Relaxed surfaces of TiNbAl2 (I4/mmm)

Miller indices refer to the conventional cell with roughly a = 4.0 Å, c = 8.2 Å. A slab's termination, or an adsorbate's site, needn't be the most stable one. Unless it was free, the lattice is the bulk crystal's, which may come from another functional.

A (100) slab (14 Al, 7 Nb and 7 Ti atoms), relaxed in r2SCAN:
28
Lattice="3.9799 0 0 0 8.2329 0 0 0 26.7196" pbc="T T F"
Al 1.99 2.097 7.404
Al 1.99 6.136 7.404
Ti 0 0 7.462
Nb 0 4.116 7.462
Al 0 2.07 9.345
Al 0 6.163 9.345
Nb 1.99 0 9.391
Ti 1.99 4.116 9.398
Ti 0 0 11.364
Al 1.99 2.059 11.371
Nb 0 4.116 11.388
Al 1.99 6.174 11.371
Nb 1.99 0 13.36
Al 0 2.055 13.36
Ti 1.99 4.116 13.36
Al 0 6.178 13.36
Al 1.99 2.059 15.348
Nb 0 4.116 15.332
Al 1.99 6.174 15.348
Ti 0 0 15.356
Nb 1.99 0 17.329
Ti 1.99 4.116 17.322
Al 0 2.07 17.375
Al 0 6.163 17.375
Ti 0 0 19.257
Al 1.99 2.097 19.315
Nb 0 4.116 19.257
Al 1.99 6.136 19.315

A (112) slab (14 Al, 7 Nb and 7 Ti atoms), relaxed in r2SCAN:
28
Lattice="4.9865 0 0 0 5.6284 0 0 0 28.7191" pbc="T T F"
Al 2.445 1.424 7.283
Al 2.445 4.205 7.283
Ti 4.957 0 7.479
Nb 4.939 2.814 7.521
Nb 3.38 0 9.717
Al 0.883 1.418 9.707
Ti 3.371 2.814 9.717
Al 0.883 4.21 9.707
Ti 1.8 0 12.016
Al 4.285 1.403 12.035
Al 4.285 4.226 12.035
Nb 1.793 2.814 12.053
Nb 0.222 0 14.36
Al 2.715 1.404 14.36
Ti 0.222 2.814 14.36
Al 2.715 4.224 14.36
Ti 3.63 0 16.703
Al 1.145 1.403 16.685
Nb 3.637 2.814 16.666
Al 1.145 4.226 16.685
Nb 2.05 0 19.002
Al 4.547 1.418 19.013
Ti 2.059 2.814 19.002
Al 4.547 4.21 19.013
Ti 0.473 0 21.24
Nb 0.491 2.814 21.198
Al 2.985 1.424 21.436
Al 2.985 4.205 21.436

A (101) slab (16 Al, 8 Nb and 8 Ti atoms), relaxed in r2SCAN:
32
Lattice="3.9799 0 0 0 9.1444 0 0 0 29.1127" pbc="T T F"
Ti 0 9.1 7.664
Al 1.99 1.824 8.321
Al 0 6.374 8.288
Nb 0 3.644 9.151
Nb 1.99 8.288 9.295
Al 1.99 5.504 9.97
Al 0 1.01 10.137
Ti 1.99 2.859 10.976
Ti 0 7.406 10.966
Al 0 4.686 11.798
Al 1.99 0.128 11.928
Nb 1.99 6.526 12.748
Nb 0 1.992 12.806
Al 1.99 3.828 13.641
Al 0 8.397 13.675
Ti 0 5.651 14.512
Ti 1.99 1.137 14.601
Al 1.99 7.536 15.437
Al 0 2.96 15.471
Nb 1.99 4.796 16.307
Nb 0 0.262 16.364
Al 0 6.66 17.184
Al 1.99 2.102 17.315
Ti 0 3.929 18.137
Ti 1.99 8.526 18.146
Al 1.99 5.778 18.976
Al 0 1.284 19.143
Nb 0 7.645 19.818
Nb 1.99 3.144 19.962
Al 1.99 0.414 20.825
Al 0 4.964 20.791
Ti 1.99 6.833 21.449

A (213) slab (28 Al, 14 Nb and 14 Ti atoms), relaxed in r2SCAN:
56
Lattice="8.8993 0 0 -1.7799 9.8128 0 0 0 25.233" pbc="T T F"
Ti 0.059 0.095 7.672
Al 0.94 2.75 7.814
Al 0.017 7.715 7.875
Nb 2.639 0.565 8.223
Nb 1.694 5.467 8.292
Al 3.556 3.251 8.401
Al 2.656 8.113 8.411
Ti 5.319 0.968 8.921
Ti 4.417 5.889 8.933
Al 6.248 3.73 9.111
Al 5.338 8.58 9.224
Nb 8.005 1.461 9.718
Nb 7.121 6.423 9.655
Al -0.041 4.177 9.94
Al -0.866 9.067 10.084
Ti 1.786 1.927 10.394
Ti 0.896 6.8 10.427
Al 2.665 4.62 10.715
Al 1.791 9.532 10.734
Nb 4.474 2.421 11.081
Nb 3.58 7.32 11.119
Al 6.221 0.217 11.508
Al 5.35 5.132 11.467
Ti 7.117 2.97 11.85
Ti 6.226 7.85 11.919
Al -0.925 5.618 12.233
Al -0.021 0.71 12.28
Nb 0.874 3.402 12.594
Nb 0.016 8.284 12.639
Al 2.691 1.163 12.953
Al 1.815 6.068 13
Ti 3.563 3.836 13.314
Ti 2.672 8.716 13.383
Al 5.348 1.656 13.725
Al 4.439 6.554 13.766
Nb 6.209 4.366 14.114
Nb 5.315 9.265 14.152
Al 7.998 2.154 14.499
Al 7.124 7.066 14.518
Ti -0.006 4.886 14.806
Ti -0.896 9.759 14.839
Al 1.756 2.619 15.149
Al 0.931 7.509 15.293
Nb 3.564 0.412 15.515
Nb 2.668 5.262 15.578
Al 4.451 3.106 16.009
Al 3.541 7.955 16.122
Ti 6.25 0.905 16.312
Ti 5.372 5.797 16.3
Al 7.133 3.572 16.822
Al 6.233 8.435 16.832
Nb -0.804 6.219 16.941
Nb 0.031 1.308 17.01
Al 0.873 3.971 17.358
Al -0.05 8.936 17.419
Ti 2.611 1.778 17.561
